Relaxed crystal structures

ScGaO3 (C2/m), relaxed in r2SCAN0:
{"group": "C2/m", "cell": {"a": 12.723, "b": 3.154, "c": 5.918, "beta": 102.28}, "sites": [["Ga", "4i", 0.09, 0, 0.7908], ["Sc", "4i", 0.1551, 0.5, 0.3114], ["O", "4i", 0.1569, 0, 0.0948], ["O", "4i", 0.1722, 0, 0.5685], ["O", "4i", 0.9876, 0.5, 0.2544]]}
